Relaxed structures: Pbam PbZrO3(100) on P63/mmc MoS2(0001)

1 cell of PbZrO3(100) on 11 of MoS2(0001), with [001] along [5-4-10]; the film is strained by +3.5% and −4.1% in the plane and +0.8% along its normal. The learned potential PET-MAD placed the film on the substrate, for up to three pairs of terminations. DFT then relaxed up to 6 Å on each side of the interface, with the rest of the substrate held and the rest of the film rigid, and the same atoms of each slab alone.

The interface (44 Mo, 84 O, 28 Pb, 88 S and 28 Zr atoms), relaxed in r2SCAN+rVV10:
272
Lattice="-1.5874 8.2483 0 -11.1117 -2.7494 0 0 0 60.48" pbc="T T F"
S -9.525 -1.832 7.541
S -11.113 0.918 7.541
S -7.938 0.918 7.541
S -4.763 0.918 7.541
S -1.589 0.918 7.541
S -9.525 3.667 7.541
S -6.351 3.667 7.541
S -3.176 3.667 7.541
S -7.938 6.417 7.541
S -4.763 6.417 7.541
S -1.589 6.417 7.541
Mo -11.114 -0.916 9.096
Mo -7.939 -0.916 9.096
Mo -4.764 -0.916 9.096
Mo -9.526 1.833 9.096
Mo -6.352 1.833 9.096
Mo -3.177 1.833 9.096
Mo -11.114 4.583 9.096
Mo -7.939 4.583 9.096
Mo -4.764 4.583 9.096
Mo -1.59 4.583 9.096
Mo -3.177 7.332 9.096
S -9.526 -1.831 10.652
S -11.114 0.918 10.652
S -7.939 0.918 10.652
S -4.764 0.918 10.652
S -1.589 0.918 10.652
S -9.526 3.668 10.652
S -6.352 3.668 10.652
S -3.177 3.668 10.652
S -7.939 6.417 10.652
S -4.764 6.417 10.652
S -1.589 6.417 10.652
S -11.112 -0.916 13.702
S -7.937 -0.917 13.702
S -4.762 -0.916 13.702
S -9.524 1.833 13.702
S -6.349 1.833 13.702
S -3.175 1.833 13.702
S -11.112 4.582 13.702
S -7.937 4.582 13.702
S -4.762 4.582 13.702
S -1.587 4.582 13.702
S -3.175 7.332 13.702
Mo -9.524 -1.833 15.257
Mo -11.112 0.916 15.257
Mo -7.937 0.916 15.257
Mo -4.762 0.916 15.257
Mo -1.587 0.916 15.257
Mo -9.524 3.666 15.257
Mo -6.349 3.666 15.257
Mo -3.175 3.666 15.257
Mo -7.937 6.415 15.257
Mo -4.762 6.415 15.257
Mo -1.587 6.415 15.257
S -11.112 -0.916 16.813
S -7.937 -0.917 16.813
S -4.762 -0.916 16.813
S -9.524 1.833 16.813
S -6.349 1.833 16.813
S -3.175 1.833 16.813
S -11.112 4.582 16.813
S -7.937 4.582 16.813
S -4.762 4.582 16.813
S -1.587 4.582 16.813
S -3.175 7.332 16.813
S -9.524 -1.833 19.903
S -11.112 0.916 19.903
S -7.937 0.916 19.903
S -4.762 0.916 19.903
S -1.587 0.916 19.903
S -9.524 3.666 19.903
S -6.349 3.666 19.903
S -3.175 3.666 19.903
S -7.937 6.415 19.903
S -4.762 6.415 19.903
S -1.587 6.415 19.903
Mo -11.112 -0.916 21.459
Mo -7.937 -0.917 21.459
Mo -4.762 -0.916 21.459
Mo -9.524 1.833 21.459
Mo -6.349 1.833 21.459
Mo -3.175 1.833 21.459
Mo -11.112 4.582 21.459
Mo -7.937 4.582 21.459
Mo -4.762 4.582 21.459
Mo -1.587 4.582 21.459
Mo -3.175 7.332 21.459
S -9.524 -1.833 23.014
S -11.112 0.916 23.014
S -7.937 0.916 23.014
S -4.762 0.916 23.014
S -1.587 0.916 23.014
S -9.524 3.666 23.014
S -6.349 3.666 23.014
S -3.175 3.666 23.014
S -7.937 6.415 23.014
S -4.762 6.415 23.014
S -1.587 6.415 23.014
S -11.133 -0.912 26.046
S -7.931 -0.913 26.052
S -4.758 -0.917 26.083
S -9.523 1.839 26.087
S -6.348 1.837 26.085
S -3.193 1.837 26.077
S -11.118 4.571 26.08
S -7.943 4.569 26.085
S -4.771 4.579 26.091
S -1.601 4.586 26.08
S -3.182 7.317 26.08
Mo -9.539 -1.818 27.594
Mo -11.123 0.905 27.618
Mo -7.93 0.904 27.629
Mo -4.768 0.915 27.642
Mo -1.6 0.915 27.613
Mo -6.356 3.665 27.648
Mo -3.183 3.662 27.642
Mo -7.942 6.41 27.619
Mo -4.766 6.41 27.644
Mo -1.598 6.416 27.645
Mo -9.53 3.673 27.651
S -11.131 -0.928 29.164
S -7.948 -0.938 29.153
S -4.773 -0.922 29.193
S -9.525 1.813 29.179
S -6.353 1.83 29.199
S -3.173 1.826 29.196
S -11.124 4.63 29.177
S -7.946 4.591 29.205
S -4.765 4.579 29.207
S -1.582 4.57 29.183
S -3.184 7.342 29.196
O -9.519 -0.76 31.574
O -10.469 3.332 31.699
Zr -10.05 1.28 32.053
Zr -10.869 5.392 32.072
Pb -6.681 -0.099 32.232
Pb -2.393 5.496 32.428
O -11.587 0.938 33.107
O -12.412 5.091 33.116
O -8.633 1.489 33.351
O -5.805 1.519 33.438
O -9.511 5.797 33.394
O -6.877 6.92 33.426
O -3.278 3.712 33.529
O -3.916 6.753 33.629
Pb -4.153 0.33 34.563
O -1.729 5.579 34.749
Zr -7.211 2.016 34.821
Zr -1.742 3.325 34.834
Pb -4.697 4.878 34.844
Zr -8.033 5.982 34.835
O -1.427 1.335 34.867
O -7.295 4.058 34.855
Zr -2.533 7.612 34.896
Pb -9.683 -0.763 35.07
O -7.309 -0.24 35.177
Pb -10.631 3.263 35.169
O -11.167 0.994 36.047
O -11.932 5.251 36.035
O -5.764 1.956 36.346
O -6.655 6.811 36.265
O -3.076 3.33 36.396
O -8.528 1.942 36.463
O -9.159 5.437 36.494
O -3.686 6.974 36.479
Pb -6.869 -0.073 37.436
O -9.392 -0.72 37.494
O -10.763 3.284 37.672
Pb -7.761 3.93 37.675
Zr -10.012 1.303 37.839
Zr -4.458 2.679 37.764
Zr -10.811 5.415 37.834
Zr -5.254 6.791 37.769
O -5.207 4.658 37.934
O -3.743 0.673 38.089
Pb -1.249 1.329 38.051
Pb -2.101 5.411 38.087
O -11.475 0.656 39.101
O -12.402 5.272 39.097
O -8.671 1.8 39.293
O -3.147 3.408 39.27
O -9.389 5.601 39.279
O -3.8 6.743 39.296
O -5.661 2.131 39.468
O -6.583 6.742 39.467
Pb -4.114 0.579 40.515
O -1.624 1.227 40.476
Pb -4.849 4.745 40.479
O -1.743 5.492 40.627
Zr -7.248 1.984 40.735
Zr -8.046 6.094 40.73
Zr -1.693 3.362 40.798
Zr -2.491 7.473 40.802
O -7.298 4.115 40.899
Pb -9.667 -0.798 41.016
O -7.181 -0.149 41.058
Pb -10.406 3.365 41.052
O -11.214 0.762 42.061
O -12.137 5.365 42.065
O -3.113 3.171 42.243
O -9.355 5.369 42.237
O -8.703 2.039 42.264
O -3.832 6.971 42.254
O -5.918 2.03 42.43
O -6.843 6.646 42.434
O -9.3 -0.701 43.439
Pb -7.656 4.03 43.445
Pb -6.801 -0.053 43.48
O -10.763 3.284 43.601
Zr -4.458 2.679 43.693
Zr -5.254 6.791 43.699
Zr -10.012 1.303 43.769
Zr -10.811 5.415 43.763
O -5.207 4.658 43.863
O -3.743 0.673 44.018
Pb -1.249 1.329 43.98
Pb -2.101 5.411 44.016
O -11.475 0.656 45.031
O -12.402 5.272 45.027
O -8.671 1.8 45.222
O -3.147 3.408 45.2
O -9.389 5.601 45.209
O -3.8 6.743 45.226
O -5.661 2.131 45.398
O -6.583 6.742 45.397
Pb -4.114 0.579 46.445
O -1.624 1.227 46.406
Pb -4.849 4.745 46.408
O -1.743 5.492 46.557
Zr -7.248 1.984 46.664
Zr -1.693 3.362 46.728
Zr -8.046 6.094 46.66
Zr -2.491 7.473 46.732
O -7.298 4.115 46.829
Pb -9.667 -0.798 46.946
O -7.181 -0.149 46.988
Pb -10.406 3.365 46.981
O -8.828 1.983 48.075
O -3.219 3.168 48.054
O -12.268 5.419 48.115
O -9.491 5.431 48.074
O -3.857 6.841 48.11
O -11.352 0.665 48.154
O -6.068 2.11 48.416
O -6.879 6.451 48.419
O -9.19 -0.628 49.256
Pb -7.434 4.122 49.315
Pb -6.813 -0.09 49.388
Zr -4.413 2.53 49.618
O -10.757 3.331 49.588
O -3.892 0.572 49.658
Zr -10.014 1.373 49.671
O -5.221 4.568 49.741
Pb -2.254 5.249 49.716
Zr -10.837 5.401 49.664
Zr -5.206 6.825 49.659
Pb -1.217 1.533 49.928
O -3.058 3.386 50.919
O -3.693 6.431 50.988
O -10.688 -2.371 51.05
O -11.193 0.442 51.066
O -8.61 1.612 51.17
O -9.48 5.877 51.207
O -5.703 2.285 51.346
O -6.531 6.457 51.346
Pb -4.597 4.655 52.087
Pb -9.872 -0.792 52.347
Zr -7.21 1.976 52.444
Zr -8.022 6.117 52.454
O -7.582 4.056 52.921
O -6.973 -0.106 52.983

The strained slab of Pbam PbZrO3(100) alone (84 O, 28 Pb and 28 Zr atoms), relaxed in r2SCAN+rVV10:
140
Lattice="-1.5874 8.2483 0 -11.1117 -2.7494 0 0 0 34.56" pbc="T T F"
O -9.521 -0.761 6.536
O -10.468 3.343 6.588
Zr -10.046 1.278 7.052
Zr -10.862 5.408 7.076
Pb -6.669 -0.068 7.212
Pb -2.368 5.489 7.438
O -12.39 5.077 8.14
O -11.538 0.955 8.159
O -8.608 1.488 8.329
O -5.317 -1.306 8.438
O -9.523 5.785 8.417
O -5.806 1.516 8.463
O -3.256 3.711 8.551
O -3.901 6.736 8.639
Pb -4.163 0.333 9.595
Zr -7.217 2.014 9.841
O -1.725 5.577 9.774
O -1.424 1.332 9.882
Zr -1.736 3.324 9.865
O -7.304 4.059 9.883
Pb -4.685 4.875 9.861
Zr -8.039 5.99 9.851
Zr -2.533 7.607 9.909
Pb -9.687 -0.769 10.096
O -7.316 -0.237 10.207
Pb -10.634 3.269 10.195
O -11.169 0.991 11.082
O -11.937 5.249 11.06
O -6.655 6.809 11.285
O -5.763 1.961 11.364
O -3.073 3.329 11.42
O -8.53 1.943 11.482
O -9.163 5.444 11.514
O -3.69 6.971 11.493
O -9.391 -0.72 12.521
Pb -6.873 -0.075 12.463
O -10.762 3.286 12.695
Pb -7.758 3.935 12.683
Zr -4.457 2.681 12.787
Zr -5.253 6.792 12.792
Zr -10.011 1.305 12.863
Zr -10.809 5.416 12.857
O -5.206 4.66 12.957
O -3.741 0.675 13.112
Pb -1.248 1.331 13.074
Pb -2.099 5.412 13.11
O -11.473 0.658 14.125
O -12.401 5.274 14.121
O -8.67 1.802 14.316
O -3.146 3.41 14.294
O -9.388 5.603 14.303
O -3.798 6.744 14.32
O -5.659 2.132 14.492
O -6.582 6.743 14.491
Pb -4.112 0.581 15.539
O -1.623 1.228 15.5
Pb -4.848 4.747 15.502
O -1.742 5.493 15.651
Zr -7.247 1.986 15.758
Zr -1.691 3.364 15.821
Zr -8.045 6.096 15.754
Zr -2.49 7.475 15.826
O -7.296 4.117 15.922
Pb -9.666 -0.797 16.04
O -7.179 -0.148 16.081
Pb -10.405 3.367 16.075
O -11.212 0.764 17.085
O -12.136 5.367 17.088
O -8.701 2.041 17.288
O -3.112 3.173 17.266
O -9.353 5.37 17.261
O -3.83 6.972 17.278
O -5.917 2.032 17.454
O -6.842 6.648 17.457
O -9.299 -0.699 18.463
Pb -6.8 -0.052 18.503
Pb -7.655 4.032 18.469
O -10.762 3.286 18.625
Zr -4.457 2.681 18.717
Zr -5.253 6.792 18.722
Zr -10.011 1.305 18.792
Zr -10.809 5.416 18.787
O -5.206 4.66 18.887
O -3.741 0.675 19.042
Pb -1.248 1.331 19.004
Pb -2.099 5.412 19.04
O -11.473 0.658 20.055
O -12.401 5.274 20.05
O -8.67 1.802 20.246
O -3.146 3.41 20.223
O -9.388 5.603 20.232
O -3.798 6.744 20.249
O -5.659 2.132 20.421
O -6.582 6.743 20.42
O -1.623 1.228 21.429
Pb -4.848 4.747 21.432
Pb -4.112 0.581 21.468
O -1.742 5.493 21.58
Zr -7.247 1.986 21.688
Zr -8.045 6.096 21.683
Zr -1.691 3.364 21.751
Zr -2.49 7.475 21.755
O -7.296 4.117 21.852
Pb -9.666 -0.797 21.969
O -7.179 -0.148 22.011
Pb -10.405 3.367 22.005
O -8.827 1.985 23.099
O -3.217 3.17 23.077
O -12.266 5.42 23.138
O -9.49 5.432 23.097
O -3.856 6.843 23.134
O -11.35 0.666 23.178
O -6.066 2.111 23.44
O -6.877 6.453 23.443
O -9.188 -0.626 24.279
Pb -7.433 4.124 24.338
Pb -6.812 -0.089 24.412
Zr -4.411 2.532 24.641
O -10.756 3.333 24.612
O -3.89 0.573 24.682
Zr -10.012 1.375 24.695
Pb -2.253 5.25 24.739
Zr -10.835 5.403 24.687
Zr -5.204 6.827 24.683
O -5.22 4.57 24.764
Pb -1.216 1.534 24.952
O -3.056 3.388 25.942
O -3.692 6.433 26.012
O -10.686 -2.369 26.074
O -11.191 0.444 26.089
O -8.609 1.614 26.194
O -9.479 5.879 26.23
O -5.702 2.286 26.369
O -6.53 6.458 26.369
Pb -4.595 4.656 27.111
Pb -9.871 -0.79 27.371
Zr -7.209 1.978 27.468
Zr -8.021 6.119 27.478
O -7.58 4.058 27.944
O -6.972 -0.104 28.006

The interface (44 Mo, 84 O, 28 Pb, 88 S and 28 Zr atoms), relaxed in r2SCAN+rVV10:
272
Lattice="-1.5874 8.2483 0 -11.1117 -2.7494 0 0 0 60.48" pbc="T T F"
S -9.525 -1.832 7.508
S -11.113 0.918 7.508
S -7.938 0.918 7.508
S -4.763 0.918 7.508
S -1.589 0.918 7.508
S -9.525 3.667 7.508
S -6.351 3.667 7.508
S -3.176 3.667 7.508
S -7.938 6.417 7.508
S -4.763 6.417 7.508
S -1.589 6.417 7.508
Mo -11.114 -0.916 9.063
Mo -7.939 -0.916 9.063
Mo -4.764 -0.916 9.063
Mo -9.526 1.833 9.063
Mo -6.352 1.833 9.063
Mo -3.177 1.833 9.063
Mo -11.114 4.583 9.063
Mo -7.939 4.583 9.063
Mo -4.764 4.583 9.063
Mo -1.59 4.583 9.063
Mo -3.177 7.332 9.063
S -9.526 -1.831 10.619
S -11.114 0.918 10.619
S -7.939 0.918 10.619
S -4.764 0.918 10.619
S -1.589 0.918 10.619
S -9.526 3.668 10.619
S -6.352 3.668 10.619
S -3.177 3.668 10.619
S -7.939 6.417 10.619
S -4.764 6.417 10.619
S -1.589 6.417 10.619
S -11.112 -0.916 13.669
S -7.937 -0.917 13.669
S -4.762 -0.916 13.669
S -9.524 1.833 13.669
S -6.349 1.833 13.669
S -3.175 1.833 13.669
S -11.112 4.582 13.669
S -7.937 4.582 13.669
S -4.762 4.582 13.669
S -1.587 4.582 13.669
S -3.175 7.332 13.669
Mo -9.524 -1.833 15.225
Mo -11.112 0.916 15.225
Mo -7.937 0.916 15.225
Mo -4.762 0.916 15.225
Mo -1.587 0.916 15.225
Mo -9.524 3.666 15.225
Mo -6.349 3.666 15.225
Mo -3.175 3.666 15.225
Mo -7.937 6.415 15.225
Mo -4.762 6.415 15.225
Mo -1.587 6.415 15.225
S -11.112 -0.916 16.78
S -7.937 -0.917 16.78
S -4.762 -0.916 16.78
S -9.524 1.833 16.78
S -6.349 1.833 16.78
S -3.175 1.833 16.78
S -11.112 4.582 16.78
S -7.937 4.582 16.78
S -4.762 4.582 16.78
S -1.587 4.582 16.78
S -3.175 7.332 16.78
S -9.524 -1.833 19.87
S -11.112 0.916 19.87
S -7.937 0.916 19.87
S -4.762 0.916 19.87
S -1.587 0.916 19.87
S -9.524 3.666 19.87
S -6.349 3.666 19.87
S -3.175 3.666 19.87
S -7.937 6.415 19.87
S -4.762 6.415 19.87
S -1.587 6.415 19.87
Mo -11.112 -0.916 21.426
Mo -7.937 -0.917 21.426
Mo -4.762 -0.916 21.426
Mo -9.524 1.833 21.426
Mo -6.349 1.833 21.426
Mo -3.175 1.833 21.426
Mo -11.112 4.582 21.426
Mo -7.937 4.582 21.426
Mo -4.762 4.582 21.426
Mo -1.587 4.582 21.426
Mo -3.175 7.332 21.426
S -9.524 -1.833 22.981
S -11.112 0.916 22.981
S -7.937 0.916 22.981
S -4.762 0.916 22.981
S -1.587 0.916 22.981
S -9.524 3.666 22.981
S -6.349 3.666 22.981
S -3.175 3.666 22.981
S -7.937 6.415 22.981
S -4.762 6.415 22.981
S -1.587 6.415 22.981
S -11.101 -0.926 26.017
S -7.916 -0.928 26.035
S -4.756 -0.922 26.047
S -9.491 1.84 26.021
S -6.328 1.833 26.037
S -3.17 1.822 26.026
S -11.086 4.584 26.044
S -7.922 4.579 26.049
S -4.766 4.585 26.031
S -1.582 4.59 26.001
S -3.171 7.331 26.03
Mo -11.097 0.922 27.545
Mo -9.512 -1.82 27.591
Mo -7.913 0.906 27.579
Mo -4.751 0.913 27.597
Mo -1.582 0.919 27.583
Mo -9.5 3.656 27.602
Mo -6.337 3.66 27.601
Mo -3.169 3.664 27.563
Mo -7.926 6.409 27.606
Mo -4.753 6.411 27.594
Mo -1.578 6.413 27.574
S -11.114 -0.885 29.12
S -9.502 1.8 29.132
S -3.163 1.844 29.142
S -11.099 4.588 29.133
S -4.742 4.576 29.147
S -1.569 4.57 29.09
S -3.158 7.326 29.138
S -7.928 -0.914 29.155
S -4.747 -0.919 29.161
S -6.338 1.824 29.155
S -7.92 4.575 29.168
O -11.068 2.432 31.573
O -10.053 -1.669 31.679
Zr -10.42 0.382 32.029
Zr -11.224 4.569 32.065
Pb -2.026 0.489 32.32
Pb -2.413 4.689 32.256
O -0.968 2.925 32.984
O -1.766 6.857 32.964
O -9.225 0.72 33.435
O -3.448 1.854 33.411
O -4.463 6.984 33.404
O -10.053 4.811 33.522
O -7 4.889 33.471
O -6.24 1.554 33.639
Pb -5.501 3.573 34.352
O -2.62 4.635 34.499
Pb -4.612 0.029 34.553
O -1.359 0.606 34.688
Zr -7.737 1.052 34.833
Zr -8.4 5.208 34.76
Zr -2.18 2.531 34.921
Zr -3.06 6.7 34.887
O -6.997 -0.961 34.957
Pb -10.89 2.534 35.142
Pb -10.092 -1.722 35.237
O -8.477 3.016 35.221
O -1.346 6.952 36.042
O -0.605 3.078 36.083
O -8.953 0.331 36.42
O -3.433 1.985 36.379
O -9.875 5.184 36.426
O -4.29 6.45 36.407
O -6.446 1.685 36.459
O -7.102 5.216 36.458
Pb -7.358 -1.066 37.532
O -10.646 2.525 37.515
Pb -8.067 3.215 37.52
O -10.435 -1.725 37.691
Zr -4.926 1.781 37.788
Zr -5.718 5.918 37.783
Zr -10.483 0.405 37.853
Zr -11.272 4.542 37.859
O -4.879 -0.351 37.953
Pb -1.773 0.402 38.106
O -5.002 3.912 38.108
Pb -2.509 4.568 38.07
O -0.962 3.013 39.117
O -1.622 6.645 39.121
O -9.061 0.592 39.299
O -3.472 1.734 39.316
O -9.931 5.039 39.312
O -4.406 6.647 39.29
O -6.255 1.733 39.487
O -6.92 5.37 39.488
Pb -4.521 -0.264 40.498
Pb -5.373 3.818 40.535
O -2.884 4.466 40.496
O -1.415 0.482 40.647
Zr -7.718 1.085 40.75
Zr -2.163 2.464 40.822
Zr -8.508 5.224 40.754
Zr -2.952 6.602 40.817
O -6.97 -0.894 40.919
Pb -10.926 2.441 41.036
Pb -10.078 -1.644 41.071
O -8.44 3.09 41.078
O -0.698 3.105 42.084
O -1.361 6.751 42.081
O -9.027 0.359 42.257
O -3.504 1.962 42.274
O -9.962 5.278 42.284
O -4.373 6.41 42.262
O -7.178 5.269 42.45
O -6.515 1.637 42.453
Pb -7.328 -0.979 43.465
O -10.559 2.539 43.459
Pb -8.061 3.186 43.499
O -10.435 -1.725 43.621
Zr -4.926 1.781 43.718
Zr -5.718 5.918 43.713
Zr -10.483 0.405 43.783
Zr -11.272 4.542 43.788
O -4.879 -0.351 43.883
Pb -1.773 0.402 44.036
O -5.002 3.912 44.038
Pb -2.509 4.568 44
O -0.962 3.013 45.046
O -1.622 6.645 45.05
O -9.061 0.592 45.228
O -3.472 1.734 45.245
O -9.931 5.039 45.242
O -4.406 6.647 45.219
O -6.255 1.733 45.416
O -6.92 5.37 45.417
Pb -4.521 -0.264 46.428
O -2.884 4.466 46.425
Pb -5.373 3.818 46.464
O -1.415 0.482 46.576
Zr -7.718 1.085 46.679
Zr -8.508 5.224 46.684
Zr -2.952 6.602 46.747
O -6.97 -0.894 46.848
Zr -2.163 2.464 46.752
Pb -10.078 -1.644 47.001
Pb -10.926 2.441 46.965
O -8.44 3.09 47.007
O -0.749 3.133 48.035
O -1.377 6.791 47.991
O -9.077 0.412 48.13
O -3.581 1.964 48.149
O -9.983 5.311 48.158
O -4.4 6.363 48.188
O -7.21 5.24 48.403
O -6.534 1.501 48.462
Pb -7.352 -0.904 49.295
O -10.543 2.597 49.284
Pb -8.093 3.117 49.365
O -10.403 -1.672 49.555
Zr -5.7 5.872 49.635
Zr -10.603 0.414 49.737
Zr -4.828 1.684 49.659
Zr -11.271 4.557 49.695
O -4.93 -0.459 49.768
Pb -1.689 0.124 50.013
O -5.273 3.746 50.104
Pb -2.431 4.758 50.263
O -1.666 6.8 50.856
O -0.901 3.421 51.031
O -8.978 0.766 51.053
O -9.841 4.943 51.139
O -3.452 1.4 51.161
O -4.459 6.57 51.151
O -6.951 5.476 51.549
O -6.165 1.487 51.585
Pb -4.241 -0.33 52.285
Pb -5.573 3.672 52.335
Zr -7.804 1.026 52.488
Zr -8.603 5.258 52.507
O -7.365 -0.964 53.016
O -7.985 3.198 53.013

The strained slab of Pbam PbZrO3(100) alone (84 O, 28 Pb and 28 Zr atoms), relaxed in r2SCAN+rVV10:
140
Lattice="-1.5874 8.2483 0 -11.1117 -2.7494 0 0 0 34.56" pbc="T T F"
O -10.034 -1.661 6.537
O -10.998 2.425 6.522
Zr -10.38 0.37 7.034
Zr -11.185 4.595 7.05
Pb -2.299 4.697 7.2
Pb -2.028 0.466 7.298
O -0.926 2.906 7.986
O -1.705 6.87 7.959
O -9.187 0.671 8.448
O -3.422 1.822 8.411
O -4.434 6.977 8.408
O -10.039 4.86 8.51
O -6.979 4.902 8.52
O -6.214 1.566 8.689
Pb -5.471 3.591 9.377
O -2.586 4.63 9.44
Pb -4.59 0.025 9.572
O -1.342 0.595 9.695
Zr -8.392 5.211 9.793
Zr -7.722 1.057 9.86
Zr -2.167 2.518 9.91
Zr -3.043 6.684 9.883
O -6.98 -0.958 10.002
Pb -10.889 2.521 10.172
O -8.472 3.016 10.24
Pb -10.086 -1.723 10.261
O -0.608 3.078 11.102
O -1.335 6.934 11.06
O -8.953 0.331 11.434
O -3.434 1.988 11.372
O -9.871 5.18 11.44
O -4.276 6.421 11.405
O -6.451 1.676 11.505
O -7.099 5.214 11.492
Pb -7.339 -1.059 12.548
O -10.635 2.52 12.534
Pb -8.055 3.211 12.549
O -10.419 -1.729 12.709
Zr -4.91 1.778 12.806
Zr -5.702 5.915 12.801
Zr -10.467 0.402 12.871
Zr -11.256 4.539 12.876
O -4.864 -0.354 12.97
Pb -1.757 0.398 13.124
O -4.986 3.909 13.126
Pb -2.493 4.565 13.087
O -0.947 3.009 14.134
O -1.607 6.641 14.138
O -9.046 0.589 14.316
O -3.456 1.73 14.333
O -9.915 5.036 14.329
O -4.391 6.644 14.307
O -6.239 1.729 14.504
O -6.905 5.366 14.505
Pb -4.506 -0.267 15.516
O -2.868 4.462 15.513
Pb -5.358 3.815 15.552
O -1.4 0.479 15.664
Zr -7.702 1.081 15.767
Zr -2.148 2.461 15.839
Zr -8.492 5.22 15.772
Zr -2.937 6.598 15.835
O -6.954 -0.897 15.936
Pb -10.062 -1.648 16.088
Pb -10.911 2.437 16.053
O -8.424 3.086 16.095
O -0.682 3.102 17.101
O -1.346 6.747 17.098
O -9.011 0.356 17.274
O -3.488 1.958 17.291
O -9.946 5.275 17.301
O -4.357 6.407 17.279
O -6.5 1.634 17.47
O -7.162 5.265 17.467
Pb -7.313 -0.982 18.482
O -10.544 2.535 18.476
Pb -8.045 3.183 18.517
O -10.419 -1.729 18.638
Zr -4.91 1.778 18.735
Zr -5.702 5.915 18.73
Zr -10.467 0.402 18.8
Zr -11.256 4.539 18.806
O -4.864 -0.354 18.9
Pb -2.493 4.565 19.017
Pb -1.757 0.398 19.053
O -4.986 3.909 19.055
O -0.947 3.009 20.063
O -1.607 6.641 20.068
O -9.046 0.589 20.245
O -4.391 6.644 20.236
O -3.456 1.73 20.263
O -9.915 5.036 20.259
O -6.239 1.729 20.433
O -6.905 5.366 20.435
Pb -4.506 -0.267 21.445
O -2.868 4.462 21.442
Pb -5.358 3.815 21.481
O -1.4 0.479 21.594
Zr -7.702 1.081 21.696
Zr -8.492 5.22 21.701
Zr -2.148 2.461 21.769
Zr -2.937 6.598 21.764
O -6.954 -0.897 21.865
Pb -10.062 -1.648 22.018
Pb -10.911 2.437 21.982
O -8.424 3.086 22.024
O -1.361 6.787 23.009
O -9.061 0.408 23.147
O -0.733 3.129 23.053
O -3.566 1.96 23.166
O -9.967 5.308 23.175
O -4.384 6.359 23.205
O -7.194 5.236 23.42
O -6.518 1.498 23.479
Pb -7.336 -0.908 24.313
O -10.528 2.593 24.301
Pb -8.077 3.113 24.382
O -10.387 -1.676 24.572
Zr -4.812 1.68 24.676
Zr -11.255 4.553 24.712
Zr -5.685 5.869 24.652
O -4.914 -0.463 24.785
Zr -10.587 0.411 24.755
Pb -1.673 0.12 25.03
O -5.257 3.742 25.121
Pb -2.415 4.754 25.28
O -1.65 6.796 25.874
O -0.885 3.418 26.048
O -8.962 0.763 26.07
O -3.436 1.396 26.178
O -9.825 4.94 26.156
O -4.443 6.567 26.168
O -6.149 1.483 26.602
O -6.935 5.472 26.566
Pb -4.225 -0.334 27.302
Pb -5.558 3.668 27.353
Zr -7.789 1.022 27.506
Zr -8.588 5.254 27.525
O -7.349 -0.967 28.033
O -7.97 3.195 28.03
